Relaxed structures from a DFT study of AlEt3 adsorbed on Ru(0001), with a full layer of H in fcc hollows

They can include metastable forms and reference structures, such as a clean host or a free molecule. Learned potentials proposed many of the starting structures, and made any amorphous part.

A slab (AlC6H31Ru64), relaxed in r2SCAN+rVV10 with the first 32 atoms held:
102
Lattice="10.788 0 0 -5.394 9.3427 0 0 0 28" pbc="T T F"
Ru 0 1.557 5
Ru 2.697 1.557 5
Ru 5.394 1.557 5
Ru 8.091 1.557 5
Ru -1.349 3.893 5
Ru 1.349 3.893 5
Ru 4.045 3.893 5
Ru 6.743 3.893 5
Ru -2.697 6.229 5
Ru 0 6.229 5
Ru 2.697 6.229 5
Ru 5.394 6.229 5
Ru -4.045 8.564 5
Ru -1.349 8.564 5
Ru 1.349 8.564 5
Ru 4.045 8.564 5
Ru 1.349 0.779 7.126
Ru 4.045 0.779 7.126
Ru 6.743 0.779 7.126
Ru 9.44 0.779 7.126
Ru 0 3.114 7.126
Ru 2.697 3.114 7.126
Ru 5.394 3.114 7.126
Ru 8.091 3.114 7.126
Ru -1.349 5.45 7.126
Ru 1.349 5.45 7.126
Ru 4.045 5.45 7.126
Ru 6.743 5.45 7.126
Ru -2.697 7.786 7.126
Ru 0 7.786 7.126
Ru 2.697 7.786 7.126
Ru 5.394 7.786 7.126
Ru 0.005 1.554 9.232
Ru 2.701 1.555 9.237
Ru 5.4 1.554 9.229
Ru 8.097 1.554 9.238
Ru -1.344 3.89 9.231
Ru 1.354 3.89 9.23
Ru 4.05 3.89 9.229
Ru 6.747 3.89 9.229
Ru -2.692 6.225 9.23
Ru 0.005 6.226 9.233
Ru 2.702 6.226 9.231
Ru 5.399 6.227 9.237
Ru -4.041 8.562 9.232
Ru -1.343 8.562 9.231
Ru 1.353 8.562 9.23
Ru 4.051 8.562 9.232
Ru 1.353 0.773 11.344
Ru 4.059 0.774 11.336
Ru 6.746 0.773 11.338
Ru 9.45 0.772 11.343
Ru 0.008 3.113 11.334
Ru 2.705 3.115 11.338
Ru 5.401 3.111 11.335
Ru 8.096 3.115 11.336
Ru -1.343 5.445 11.337
Ru 1.358 5.444 11.338
Ru 4.05 5.441 11.336
Ru 6.754 5.442 11.338
Ru -2.688 7.78 11.333
Ru 0.008 7.783 11.337
Ru 2.702 7.782 11.334
Ru 5.402 7.785 11.343
H 9.438 2.336 12.35
H 4.055 6.989 12.35
H 2.718 0.002 12.35
H 8.094 0.005 12.365
H 1.371 2.331 12.365
H 4.053 2.329 12.372
H 6.754 2.328 12.372
H -2.683 4.667 12.382
H 0.01 4.683 12.366
H 2.704 4.669 12.382
H 5.405 4.669 12.373
H -1.325 6.994 12.365
H 1.345 6.992 12.366
H 6.748 6.989 12.365
H -5.382 9.337 12.408
H 0.009 9.333 12.382
H -0.006 3.118 14.249
H 2.732 7.746 14.261
H -2.642 7.798 14.256
H 2.373 1.018 14.462
H 8.759 1.504 14.464
H 5.142 6.795 14.46
Al -5.362 9.335 14.909
C 1.967 0.284 15.167
C 9.6 1.522 15.167
C -0.529 2.904 15.188
C 3.185 7.396 15.196
C 4.711 7.513 15.167
C -2.562 8.363 15.191
H -1.247 3.717 15.339
H 2.839 6.368 15.346
H -1.498 8.577 15.339
H 0.222 2.977 15.979
H -2.873 7.681 15.987
H 2.752 8.007 15.992
H 2.034 0.791 16.143
H 9.13 1.327 16.145
H 5.12 7.203 16.142

A slab (AlC6H31Ru64), relaxed in r2SCAN+rVV10 with the first 32 atoms held:
102
Lattice="10.788 0 0 -5.394 9.3427 0 0 0 28" pbc="T T F"
Ru 0 1.557 5
Ru 2.697 1.557 5
Ru 5.394 1.557 5
Ru 8.091 1.557 5
Ru -1.349 3.893 5
Ru 1.349 3.893 5
Ru 4.045 3.893 5
Ru 6.743 3.893 5
Ru -2.697 6.229 5
Ru 0 6.229 5
Ru 2.697 6.229 5
Ru 5.394 6.229 5
Ru -4.045 8.564 5
Ru -1.349 8.564 5
Ru 1.349 8.564 5
Ru 4.045 8.564 5
Ru 1.349 0.779 7.126
Ru 4.045 0.779 7.126
Ru 6.743 0.779 7.126
Ru 9.44 0.779 7.126
Ru 0 3.114 7.126
Ru 2.697 3.114 7.126
Ru 5.394 3.114 7.126
Ru 8.091 3.114 7.126
Ru -1.349 5.45 7.126
Ru 1.349 5.45 7.126
Ru 4.045 5.45 7.126
Ru 6.743 5.45 7.126
Ru -2.697 7.786 7.126
Ru 0 7.786 7.126
Ru 2.697 7.786 7.126
Ru 5.394 7.786 7.126
Ru 0.005 1.554 9.235
Ru 2.702 1.555 9.234
Ru 5.399 1.554 9.232
Ru 8.096 1.554 9.233
Ru -1.344 3.89 9.233
Ru 1.353 3.89 9.233
Ru 4.05 3.89 9.231
Ru 6.747 3.89 9.231
Ru -2.692 6.225 9.232
Ru 0.005 6.226 9.231
Ru 2.702 6.226 9.232
Ru 5.399 6.226 9.231
Ru -4.041 8.562 9.233
Ru -1.343 8.561 9.23
Ru 1.353 8.561 9.23
Ru 4.051 8.561 9.233
Ru 1.353 0.775 11.342
Ru 4.055 0.774 11.337
Ru 6.747 0.774 11.336
Ru 9.449 0.776 11.342
Ru 0.008 3.108 11.341
Ru 2.707 3.112 11.335
Ru 5.4 3.111 11.337
Ru 8.096 3.111 11.335
Ru -1.342 5.447 11.337
Ru 1.357 5.447 11.337
Ru 4.053 5.446 11.337
Ru 6.751 5.444 11.337
Ru -2.688 7.78 11.336
Ru 0.008 7.782 11.337
Ru 2.704 7.78 11.337
Ru 5.402 7.779 11.335
H -1.336 2.325 12.372
H 1.355 2.329 12.371
H 4.064 2.322 12.37
H 6.738 2.322 12.365
H -2.684 4.676 12.371
H 0.014 4.673 12.363
H 2.707 4.681 12.367
H 5.403 4.666 12.378
H -4.022 6.993 12.366
H -1.339 7.002 12.375
H 1.359 7.001 12.375
H 4.044 6.997 12.369
H -5.383 9.341 12.374
H -2.683 9.33 12.362
H 0.011 9.337 12.376
H 2.698 9.339 12.362
H 7.978 2.886 14.311
H 2.572 3.256 14.311
H 5.602 7.757 14.309
H 2.362 0.689 14.491
H -0.484 3.987 14.493
H 3.477 9.213 14.498
Al -0.013 1.517 15.05
C 1.944 1.377 15.236
C 2.72 2.697 15.241
C -0.87 3.281 15.238
C 8.387 3.292 15.242
C 5.045 7.904 15.241
C 4.285 9.233 15.24
H 3.8 2.555 15.356
H 7.969 4.297 15.359
H 4.386 7.037 15.355
H 7.983 2.674 16.049
H 2.389 3.354 16.049
H 5.781 7.863 16.048
H 9.152 0.014 16.2
H 2.1 0.855 16.193
H -0.497 3.678 16.195

A slab (AlC6H31Ru64), relaxed in r2SCAN+rVV10 with the first 32 atoms held:
102
Lattice="10.788 0 0 -5.394 9.3427 0 0 0 28" pbc="T T F"
Ru 0 1.557 5
Ru 2.697 1.557 5
Ru 5.394 1.557 5
Ru 8.091 1.557 5
Ru -1.349 3.893 5
Ru 1.349 3.893 5
Ru 4.045 3.893 5
Ru 6.743 3.893 5
Ru -2.697 6.229 5
Ru 0 6.229 5
Ru 2.697 6.229 5
Ru 5.394 6.229 5
Ru -4.045 8.564 5
Ru -1.349 8.564 5
Ru 1.349 8.564 5
Ru 4.045 8.564 5
Ru 1.349 0.779 7.126
Ru 4.045 0.779 7.126
Ru 6.743 0.779 7.126
Ru 9.44 0.779 7.126
Ru 0 3.114 7.126
Ru 2.697 3.114 7.126
Ru 5.394 3.114 7.126
Ru 8.091 3.114 7.126
Ru -1.349 5.45 7.126
Ru 1.349 5.45 7.126
Ru 4.045 5.45 7.126
Ru 6.743 5.45 7.126
Ru -2.697 7.786 7.126
Ru 0 7.786 7.126
Ru 2.697 7.786 7.126
Ru 5.394 7.786 7.126
Ru 0.004 1.555 9.233
Ru 2.702 1.554 9.232
Ru 5.398 1.554 9.234
Ru 8.096 1.555 9.229
Ru -1.343 3.892 9.234
Ru 1.354 3.89 9.231
Ru 4.051 3.891 9.232
Ru 6.747 3.889 9.233
Ru -2.693 6.225 9.231
Ru 0.004 6.226 9.232
Ru 2.701 6.225 9.231
Ru 5.4 6.227 9.231
Ru -4.04 8.563 9.231
Ru -1.343 8.561 9.231
Ru 1.355 8.562 9.233
Ru 4.052 8.561 9.234
Ru 1.354 0.775 11.335
Ru 4.055 0.777 11.336
Ru 6.75 0.775 11.337
Ru 9.446 0.775 11.338
Ru 0.008 3.113 11.338
Ru 2.705 3.11 11.337
Ru 5.4 3.109 11.338
Ru 8.098 3.109 11.337
Ru -1.34 5.442 11.336
Ru 1.357 5.445 11.337
Ru 4.052 5.446 11.337
Ru 6.751 5.445 11.335
Ru -2.689 7.782 11.349
Ru 0.009 7.782 11.335
Ru 2.707 7.781 11.338
Ru 5.398 7.781 11.336
H 0.002 0.002 12.368
H -1.336 2.33 12.375
H 1.359 2.343 12.361
H 4.051 2.334 12.376
H 6.751 2.332 12.376
H 0.015 4.667 12.376
H 2.708 4.666 12.375
H 5.392 4.66 12.36
H 8.099 4.654 12.369
H -4.008 7.006 12.369
H -1.355 7.024 12.368
H 1.369 6.995 12.36
H 4.054 6.996 12.377
H -2.699 9.311 12.369
H 0.022 9.34 12.369
H 2.706 9.335 12.375
H 3.906 0.576 14.437
H 1.369 1.159 14.38
H 6.419 5.263 14.374
H -1.435 5.675 14.437
H 0.337 7.579 14.38
H 5.651 7.75 14.432
Al -2.687 7.782 15.142
C 3.203 0.342 15.25
C 2.029 1.325 15.238
H 2.35 2.372 15.194
H 4.877 5.501 15.187
C 5.943 5.75 15.233
H 0.898 6.127 15.199
C -1.288 6.4 15.25
C 0.151 6.927 15.239
C 6.205 7.259 15.246
H 1.407 1.213 16.13
H 6.353 5.267 16.124
H 0.362 7.526 16.129
H 3.8 0.484 16.163
H -1.463 5.812 16.162
H 5.781 7.703 16.158

A slab (AlC6H31Ru64), relaxed in r2SCAN+rVV10 with the first 32 atoms held:
102
Lattice="10.788 0 0 -5.394 9.3427 0 0 0 28" pbc="T T F"
Ru 0 1.557 5
Ru 2.697 1.557 5
Ru 5.394 1.557 5
Ru 8.091 1.557 5
Ru -1.349 3.893 5
Ru 1.349 3.893 5
Ru 4.045 3.893 5
Ru 6.743 3.893 5
Ru -2.697 6.229 5
Ru 0 6.229 5
Ru 2.697 6.229 5
Ru 5.394 6.229 5
Ru -4.045 8.564 5
Ru -1.349 8.564 5
Ru 1.349 8.564 5
Ru 4.045 8.564 5
Ru 1.349 0.779 7.126
Ru 4.045 0.779 7.126
Ru 6.743 0.779 7.126
Ru 9.44 0.779 7.126
Ru 0 3.114 7.126
Ru 2.697 3.114 7.126
Ru 5.394 3.114 7.126
Ru 8.091 3.114 7.126
Ru -1.349 5.45 7.126
Ru 1.349 5.45 7.126
Ru 4.045 5.45 7.126
Ru 6.743 5.45 7.126
Ru -2.697 7.786 7.126
Ru 0 7.786 7.126
Ru 2.697 7.786 7.126
Ru 5.394 7.786 7.126
Ru 2.703 1.545 9.23
Ru 0.011 1.55 9.239
Ru 5.397 1.556 9.226
Ru 8.096 1.555 9.217
Ru -1.345 3.893 9.224
Ru 1.353 3.893 9.227
Ru 4.049 3.89 9.225
Ru 6.743 3.891 9.228
Ru -2.697 6.248 9.241
Ru 0.001 6.229 9.234
Ru 2.699 6.222 9.227
Ru 5.408 6.233 9.237
Ru -4.026 8.554 9.239
Ru -1.367 8.553 9.244
Ru 1.352 8.562 9.221
Ru 4.053 8.558 9.233
Ru 1.357 0.783 11.347
Ru 4.062 0.789 11.329
Ru 6.753 0.779 11.321
Ru 9.413 0.793 11.318
Ru 0.002 3.115 11.326
Ru 2.705 3.118 11.328
Ru 5.394 3.109 11.335
Ru 8.095 3.106 11.322
Ru -1.337 5.425 11.314
Ru 1.353 5.445 11.337
Ru 4.043 5.439 11.326
Ru 6.741 5.427 11.328
Ru 0.025 7.786 11.311
Ru 2.695 7.784 11.325
Ru 5.39 7.774 11.345
Ru -2.713 7.782 11.88
H 5.407 0.022 12.346
H 10.736 0.066 12.348
H 1.359 2.365 12.341
H -1.213 6.943 12.322
H 4.017 7.001 12.339
H 4.046 2.335 12.373
H 6.749 2.329 12.363
H 9.432 2.323 12.365
H 5.407 4.649 12.354
H 0.014 4.671 12.373
H 2.696 4.663 12.373
H 8.092 4.659 12.364
H 6.643 6.871 12.443
H 1.373 6.991 12.368
H 2.705 9.339 12.374
H 2.8 0.107 12.45
Al -4.251 8.724 13.836
H -2.21 6.366 14.071
C -2.366 7.445 14.094
H 4.702 5.789 14.155
H -0.243 7.848 14.217
H 0.048 2.432 14.321
H 2.431 1.617 14.413
H 4.144 8.176 14.601
H -1.237 9.246 14.599
C -1.171 8.162 14.699
H -3.195 7.487 14.838
C 1.627 1.024 14.858
C 5.125 7.793 14.904
C 5.071 6.276 15.06
C 0.436 1.918 15.205
H 6.052 5.839 15.273
H -0.395 1.348 15.632
H 2.04 0.599 15.786
H -1.09 7.928 15.766
H 0.704 2.692 15.931
H 4.404 5.975 15.874
H 5.319 8.247 15.888

A slab (AlC6H31Ru64), relaxed in rev-vdW-DF2 with the first 32 atoms held:
102
Lattice="10.8452 0 0 -5.4226 9.3922 0 0 0 28.1484" pbc="T T F"
Ru 0 1.565 5.027
Ru 2.711 1.565 5.027
Ru 5.423 1.565 5.027
Ru 8.134 1.565 5.027
Ru -1.356 3.914 5.027
Ru 1.356 3.914 5.027
Ru 4.066 3.914 5.027
Ru 6.779 3.914 5.027
Ru -2.711 6.262 5.027
Ru 0 6.262 5.027
Ru 2.711 6.262 5.027
Ru 5.423 6.262 5.027
Ru -4.066 8.609 5.027
Ru -1.356 8.609 5.027
Ru 1.356 8.609 5.027
Ru 4.066 8.609 5.027
Ru 1.356 0.783 7.164
Ru 4.066 0.783 7.164
Ru 6.779 0.783 7.164
Ru 9.49 0.783 7.164
Ru 0 3.131 7.164
Ru 2.711 3.131 7.164
Ru 5.423 3.131 7.164
Ru 8.134 3.131 7.164
Ru -1.356 5.479 7.164
Ru 1.356 5.479 7.164
Ru 4.066 5.479 7.164
Ru 6.779 5.479 7.164
Ru -2.711 7.827 7.164
Ru 0 7.827 7.164
Ru 2.711 7.827 7.164
Ru 5.423 7.827 7.164
Ru 0.005 1.562 9.28
Ru 2.715 1.563 9.285
Ru 5.428 1.563 9.278
Ru 8.14 1.562 9.284
Ru -1.351 3.911 9.28
Ru 1.361 3.91 9.279
Ru 4.072 3.91 9.278
Ru 6.783 3.911 9.278
Ru -2.707 6.258 9.279
Ru 0.005 6.259 9.281
Ru 2.716 6.258 9.28
Ru 5.428 6.26 9.284
Ru -4.062 8.607 9.28
Ru -1.35 8.607 9.28
Ru 1.36 8.607 9.279
Ru 4.073 8.607 9.28
Ru 1.36 0.778 11.4
Ru 4.078 0.779 11.395
Ru 6.782 0.778 11.397
Ru 9.499 0.777 11.4
Ru 0.008 3.129 11.393
Ru 2.718 3.13 11.397
Ru 5.429 3.127 11.395
Ru 8.138 3.131 11.395
Ru -1.35 5.474 11.396
Ru 1.364 5.474 11.396
Ru 4.072 5.471 11.394
Ru 6.788 5.472 11.396
Ru -2.704 7.822 11.392
Ru 0.007 7.824 11.396
Ru 2.716 7.823 11.392
Ru 5.43 7.826 11.4
H 2.728 0.001 12.423
H 8.138 0.002 12.435
H -1.356 2.346 12.422
H 1.373 2.344 12.436
H 4.073 2.342 12.441
H 6.789 2.341 12.441
H -2.699 4.692 12.449
H 0.009 4.703 12.436
H 2.719 4.694 12.448
H 5.432 4.694 12.441
H -1.337 7.034 12.435
H 1.354 7.032 12.435
H 4.076 7.03 12.422
H 6.783 7.03 12.435
H 0.007 9.384 12.449
H -5.413 9.386 12.471
H -0.058 3.117 14.382
H 2.731 7.741 14.383
H -2.67 7.845 14.382
H 2.327 1.008 14.573
H 8.787 1.469 14.564
H 5.158 6.832 14.572
Al 5.423 9.365 15.086
C 1.949 0.276 15.309
C 9.608 1.508 15.303
C -0.593 2.901 15.323
C 3.183 7.387 15.325
C 4.712 7.525 15.308
C -2.59 8.413 15.325
H -1.33 3.711 15.46
H 2.85 6.344 15.463
H -1.52 8.645 15.465
H 0.15 2.993 16.13
H -2.883 7.72 16.13
H 2.73 7.986 16.131
H 2.036 0.804 16.281
H 9.103 1.318 16.273
H 5.127 7.187 16.28

A slab (AlC6H31Ru64), relaxed in vdW-DF2 with the first 32 atoms held:
102
Lattice="11.1785 0 0 -5.5893 9.6809 0 0 0 29.0136" pbc="T T F"
Ru 0 1.613 5.181
Ru 2.795 1.613 5.181
Ru 5.589 1.613 5.181
Ru 8.384 1.613 5.181
Ru -1.398 4.034 5.181
Ru 1.398 4.034 5.181
Ru 4.191 4.034 5.181
Ru 6.987 4.034 5.181
Ru -2.795 6.455 5.181
Ru 0 6.455 5.181
Ru 2.795 6.455 5.181
Ru 5.589 6.455 5.181
Ru -4.191 8.874 5.181
Ru -1.398 8.874 5.181
Ru 1.398 8.874 5.181
Ru 4.191 8.874 5.181
Ru 1.398 0.807 7.384
Ru 4.191 0.807 7.384
Ru 6.987 0.807 7.384
Ru 9.782 0.807 7.384
Ru 0 3.227 7.384
Ru 2.795 3.227 7.384
Ru 5.589 3.227 7.384
Ru 8.384 3.227 7.384
Ru -1.398 5.647 7.384
Ru 1.398 5.647 7.384
Ru 4.191 5.647 7.384
Ru 6.987 5.647 7.384
Ru -2.795 8.068 7.384
Ru 0 8.068 7.384
Ru 2.795 8.068 7.384
Ru 5.589 8.068 7.384
Ru 0.006 1.61 9.564
Ru 2.8 1.611 9.568
Ru 5.595 1.61 9.565
Ru 8.389 1.61 9.568
Ru -1.392 4.031 9.566
Ru 1.404 4.031 9.565
Ru 4.198 4.031 9.565
Ru 6.992 4.031 9.565
Ru -2.789 6.45 9.565
Ru 0.006 6.451 9.568
Ru 2.8 6.451 9.566
Ru 5.595 6.451 9.568
Ru -4.186 8.871 9.564
Ru -1.391 8.871 9.566
Ru 1.402 8.872 9.565
Ru 4.198 8.871 9.564
Ru 1.402 0.802 11.746
Ru 4.203 0.803 11.747
Ru 6.991 0.803 11.748
Ru 9.79 0.802 11.746
Ru 0.007 3.225 11.743
Ru 2.802 3.226 11.748
Ru 5.596 3.224 11.747
Ru 8.389 3.227 11.747
Ru -1.391 5.643 11.749
Ru 1.405 5.643 11.749
Ru 4.197 5.641 11.747
Ru 6.996 5.641 11.748
Ru -2.788 8.063 11.742
Ru 0.007 8.065 11.749
Ru 2.8 8.064 11.743
Ru 5.597 8.066 11.746
H 2.804 0.002 12.755
H 8.39 0.004 12.764
H 1.41 2.413 12.763
H 4.197 2.416 12.77
H 6.994 2.416 12.77
H 9.782 2.417 12.757
H -2.786 4.838 12.777
H 0.006 4.843 12.767
H 2.8 4.838 12.776
H 5.597 4.839 12.77
H -1.386 7.256 12.766
H 1.4 7.254 12.768
H 4.201 7.253 12.756
H 6.988 7.253 12.764
H -5.581 9.678 12.787
H 0.006 9.676 12.777
H 0.254 3.104 14.988
H -2.909 7.99 14.983
H 2.905 8.289 14.999
H 2.379 0.876 15.112
H 9.366 1.556 15.116
H 5.28 7.27 15.104
Al 0.088 0.006 15.867
C 2.069 0.206 15.927
C 10.102 1.621 15.93
C -0.363 2.998 15.886
H -1.071 3.834 15.891
H 2.942 6.769 15.889
C 3.312 7.8 15.891
C 4.862 7.87 15.924
C -2.686 8.579 15.879
H -1.608 8.773 15.877
H 0.303 3.129 16.744
H -2.901 7.938 16.739
H 2.317 0.764 16.842
H 9.495 1.553 16.846
H 5.23 7.373 16.834
H 2.871 8.304 16.756
